Relaxed surfaces of MgY4IrSi2 (I4/mcm)

Miller indices refer to the conventional cell with roughly a = 11.0 Å, c = 5.5 Å. A slab's termination, or an adsorbate's site, needn't be the most stable one. Unless it was free, the lattice is the bulk crystal's, which may come from another functional.

A (211) slab (6 Ir, 6 Mg, 12 Si and 24 Y atoms, net moment 5.2 μB), relaxed in r2SCAN:
48
Lattice="8.4781 0 0 -3.0009 11.4332 0 0 0 26.3836" pbc="T T F"
Y 5.9 4.079 7.839
Y -0.093 8.994 7.944
Y 4.964 7.518 8.295
Ir -0.865 6.129 8.371
Mg 5.126 0.552 8.593
Y 0.949 3.875 8.743
Si 2.458 1.195 8.87
Si 2.65 9.481 9.244
Y 5.456 10.937 9.392
Si 3.628 5.299 9.62
Si 6.95 2.336 9.92
Ir -1.608 8.422 10.161
Y 1.16 6.984 10.307
Mg 4.177 2.673 10.399
Y 6.525 5.477 10.729
Y 0.146 10.565 10.949
Y 4.222 8.218 11.507
Y 0.938 1.911 11.755
Y 6.283 0.208 12.052
Ir -2.536 10.45 12.185
Mg 3.229 4.694 12.29
Si 0.439 5.116 12.63
Y -1.014 8.02 12.925
Si 3.751 2.082 13.079
Si 1.726 9.351 13.305
Y 6.491 3.413 13.459
Si 5.038 6.317 13.753
Mg 2.248 6.74 14.093
Ir 8.013 0.983 14.199
Y -0.806 11.225 14.332
Y 4.539 9.522 14.628
Y 1.255 3.215 14.877
Y 5.331 0.868 15.435
Y -1.048 5.956 15.655
Mg 1.301 8.76 15.985
Y 4.317 4.449 16.077
Ir 7.085 3.011 16.222
Si -1.473 9.097 16.464
Si 1.849 6.134 16.764
Y 0.021 0.497 16.992
Si 2.827 1.952 17.14
Si 3.019 10.238 17.514
Y 4.528 7.558 17.64
Mg 0.351 10.881 17.791
Ir 6.342 5.304 18.013
Y 0.514 3.916 18.089
Y 5.57 2.439 18.44
Y -0.423 7.355 18.544

A (211) slab (6 Ir, 6 Mg, 12 Si and 24 Y atoms, net moment 5.4 μB), relaxed in r2SCAN:
48
Lattice="8.4781 0 0 -3.0009 11.4332 0 0 0 27.0724" pbc="T T F"
Y 4.427 3.118 7.882
Y -0.681 3.564 8.398
Y 2.181 5.717 8.481
Ir 1.994 2.681 8.759
Mg 4.374 8.232 9.008
Si 1.651 8.728 9.245
Y 3.226 0.065 9.272
Si 4.929 5.655 9.498
Y -0.812 7.119 9.737
Si 5.823 1.67 9.971
Si -2.363 9.913 10.362
Ir 0.644 4.622 10.579
Mg 3.344 10.391 10.613
Y 0.373 1.481 10.77
Y 3.28 3.425 11.042
Y 6.534 4.185 11.619
Y 2.173 6.906 11.609
Y 5.439 7.611 12.244
Y -0.04 9.548 12.193
Ir -0.463 6.54 12.549
Mg 5.27 0.828 12.567
Si 2.473 1.178 12.95
Y 0.992 4.073 13.443
Si 2.756 9.614 13.374
Y 5.485 10.943 13.629
Si 3.722 5.401 13.698
Si 7.005 2.404 14.122
Mg 4.209 2.755 14.506
Ir -1.538 8.475 14.523
Y 1.039 7.404 14.828
Y 6.518 5.468 14.879
Y 4.305 8.109 15.463
Y -0.056 10.831 15.454
Y 6.199 0.157 16.031
Y 0.627 2.101 16.303
Mg 3.133 4.625 16.46
Ir -2.645 10.393 16.493
Si 0.362 5.102 16.71
Si 3.655 1.912 17.102
Y -1.189 7.897 17.336
Si 1.549 9.36 17.574
Y 6.252 3.517 17.8
Si 4.827 6.287 17.827
Mg 2.104 6.784 18.065
Ir 7.485 0.901 18.313
Y 4.297 9.298 18.591
Y 1.682 0.018 18.674
Y 5.051 0.464 19.19

A (110) slab (4 Ir, 4 Mg, 8 Si and 16 Y atoms, net moment 2.7 μB), relaxed in r2SCAN with the first 11 atoms held:
32
Lattice="5.8243 0 0 2.9121 7.9622 0 0 0 29.5311" pbc="T T F"
Y 5.824 2.288 12.634
Y 5.824 5.674 12.634
Si 2.912 3.981 13.194
Y 2.912 1.003 13.919
Y 2.912 6.96 13.919
Si 5.824 1.562 15.612
Mg 1.456 3.981 15.612
Mg 4.368 3.981 15.612
Si 5.824 6.4 15.612
Y 2.912 1.003 17.306
Y 2.912 6.96 17.306
Si 2.912 1.683 7.9
Mg 1.512 3.981 7.876
Mg 4.312 3.981 7.876
Si 2.912 6.279 7.9
Y 5.824 1.055 8.955
Y 5.824 6.908 8.955
Si 5.824 3.981 10.166
Y 2.912 2.242 10.682
Y 2.912 5.72 10.682
Ir 1.456 0 11.678
Ir 4.368 0 11.678
Si 2.912 3.981 18
Y 5.824 2.294 18.568
Y 5.824 5.669 18.568
Ir 1.456 0 19.658
Ir 4.368 0 19.658
Y 2.912 2.316 20.514
Y 2.912 5.646 20.514
Si 5.824 3.981 21.067
Y 5.824 1.107 21.836
Y 5.824 6.855 21.836

A (100) slab (4 Ir, 4 Mg, 8 Si and 16 Y atoms, net moment 3.5 μB), relaxed in r2SCAN with the first 12 atoms held:
32
Lattice="5.8243 0 0 0 11.2603 0 0 0 25.5834" pbc="T T F"
Y 0 2.327 10.885
Y 2.912 8.934 10.885
Si 2.912 3.92 11.687
Si 0 7.34 11.687
Y 2.912 0.909 12.303
Y 0 10.351 12.303
Y 0 4.721 13.28
Y 2.912 6.539 13.28
Si 0 1.71 13.896
Si 2.912 9.55 13.896
Y 2.912 3.304 14.698
Y 0 7.957 14.698
Y 0 1.086 7.763
Y 2.912 10.174 7.763
Si 0 3.824 8.45
Si 2.912 7.436 8.45
Y 2.912 2.578 9.023
Y 0 8.683 9.023
Ir 1.456 0 9.901
Ir 4.368 0 9.901
Mg 1.456 5.63 9.941
Mg 4.368 5.63 9.941
Mg 1.456 0 15.643
Mg 4.368 0 15.643
Ir 1.456 5.63 15.683
Ir 4.368 5.63 15.683
Y 0 3.052 16.561
Y 2.912 8.208 16.561
Si 2.912 1.806 17.133
Si 0 9.454 17.133
Y 2.912 4.544 17.82
Y 0 6.717 17.82

A (321) slab (8 Ir, 8 Mg, 16 Si and 32 Y atoms, net moment 5.5 μB), relaxed in r2SCAN:
64
Lattice="8.4781 0 0 3.4766 15.8239 0 0 0 24.985" pbc="T T F"
Y 1.381 2.402 7.357
Y 8.434 9.438 7.749
Ir 7.149 7.012 7.855
Y 6.535 12.568 7.902
Mg 8.834 15.276 7.892
Si 3.532 4.364 7.963
Si 6.135 15.802 7.963
Y 9.673 6.054 8.443
Y 3.304 10.787 8.441
Y 6.616 4.42 8.579
Si 7.163 1.476 8.675
Y 4.472 7.242 8.715
Si 9.337 12.821 8.812
Ir 6.011 9.731 8.932
Y 3.577 14.493 8.903
Mg 4.298 1.961 9.07
Si 10.211 8.945 10.196
Ir 5.017 12.209 10.214
Y 7.426 7.542 10.483
Mg 3.227 4.289 10.63
Y 6.659 14.608 10.622
Y 0.934 1.64 10.71
Y 7.703 11.04 10.756
Si 8.861 4.828 10.961
Y 4.557 9.482 11.328
Y 9.855 15.8 11.272
Y 10.83 12.31 11.427
Si 4.963 6.277 11.641
Ir 3.981 14.634 11.735
Si 3.736 1.934 11.91
Mg 2.221 6.713 11.873
Y 6.447 3.421 11.954
Y 5.507 12.403 13.031
Mg 9.734 9.111 13.112
Si 8.219 13.89 13.075
Ir 7.974 1.19 13.25
Si 6.992 9.547 13.344
Y 1.125 3.514 13.558
Y 2.099 0.024 13.713
Y 7.398 6.342 13.657
Si 3.094 10.996 14.024
Y 4.251 4.784 14.229
Y 11.02 14.184 14.275
Y 5.296 1.215 14.363
Mg 8.728 11.535 14.355
Y 4.529 8.282 14.502
Ir 6.938 3.615 14.771
Si 1.744 6.879 14.789
Mg 7.657 13.863 15.915
Y 8.377 1.331 16.082
Ir 5.943 6.093 16.053
Si 2.617 3.003 16.173
Y 7.483 8.582 16.27
Si 4.792 14.348 16.31
Y 5.339 11.404 16.406
Y 8.651 5.037 16.544
Y 2.282 9.769 16.542
Si 5.819 0.022 17.022
Si 8.423 11.46 17.022
Mg 3.12 0.548 17.093
Y 5.42 3.256 17.083
Ir 4.806 8.812 17.13
Y 3.52 6.386 17.236
Y 10.574 13.422 17.628

A (411) slab (10 Ir, 10 Mg, 20 Si and 40 Y atoms, net moment 6 μB), relaxed in r2SCAN:
80
Lattice="11.8204 0 0 1.0586 12.6331 0 0 0 26.4271" pbc="T T F"
Y 1.405 3.651 7.729
Ir 8.902 6.903 7.729
Mg 8.467 0.887 7.766
Y 3.6 8.714 7.763
Y 6.249 5.949 7.913
Si 12.383 9.757 7.944
Y 6.198 11.531 8.108
Y 9.526 4.28 8.233
Si 10.974 1.719 8.31
Y 9.341 9.593 8.26
Si 3.378 1.772 8.443
Y 2.475 12.07 8.465
Y 11.629 6.926 8.603
Ir 6.57 8.608 8.734
Mg 6.097 2.362 8.864
Si 2.721 6.133 8.87
Ir 4.401 10.251 9.933
Si 7.096 0.066 10.101
Mg 3.865 3.931 10.122
Y 11.334 11.907 10.102
Y 8.526 6.945 10.355
Y 1.664 9.061 10.512
Si 6.541 4.6 10.58
Y 0.717 2.08 10.717
Y 4.914 7.366 10.651
Y 3.885 0.268 10.918
Si 10.772 4.89 10.906
Y 8.927 2.406 10.979
Y 7.142 10.022 11.085
Si 10.225 9.322 11.286
Ir 2.219 11.815 11.322
Mg 1.658 5.497 11.38
Ir 10.776 0.74 12.607
Mg 11.294 7.068 12.611
Y 5.832 2.487 12.701
Si 2.708 3.283 12.675
Y 4.086 10.074 12.79
Y 9.132 12.21 12.911
Y 8.118 5.099 13.169
Si 2.164 7.709 13.165
Si 6.41 7.97 13.262
Y 12.277 10.58 13.258
Y 11.263 3.469 13.516
Y 4.489 5.605 13.637
Y 1.683 0.559 13.726
Ir 8.56 2.306 13.82
Mg 9.101 8.611 13.816
Si 5.867 12.396 13.752
Mg 6.916 10.182 15.047
Ir 6.355 3.864 15.105
Si 10.17 6.357 15.141
Y 1.432 5.657 15.342
Y 10.41 0.64 15.448
Y 3.63 2.778 15.509
Si 9.623 10.789 15.522
Y 6.799 0.966 15.71
Y 3.66 8.313 15.776
Si 2.033 11.079 15.847
Y 6.91 6.618 15.915
Y 11.869 8.734 16.072
Si 0.42 2.98 16.326
Y 9.061 3.772 16.325
Mg 4.71 11.749 16.305
Ir 4.174 5.428 16.494
Mg 1.419 0.684 17.563
Si 5.853 9.546 17.557
Ir 2.004 7.071 17.693
Y 8.766 8.753 17.824
Si 4.138 1.274 17.984
Y 6.1 3.609 17.962
Si 8.363 1.327 18.117
Y 11.054 6.086 18.167
Y 10.868 11.399 18.194
Y 2.376 4.148 18.319
Si 8.011 5.922 18.484
Y 2.325 9.73 18.514
Mg 10.869 2.159 18.661
Y 4.974 6.966 18.664
Ir 11.493 8.776 18.698
Y 7.169 12.028 18.698
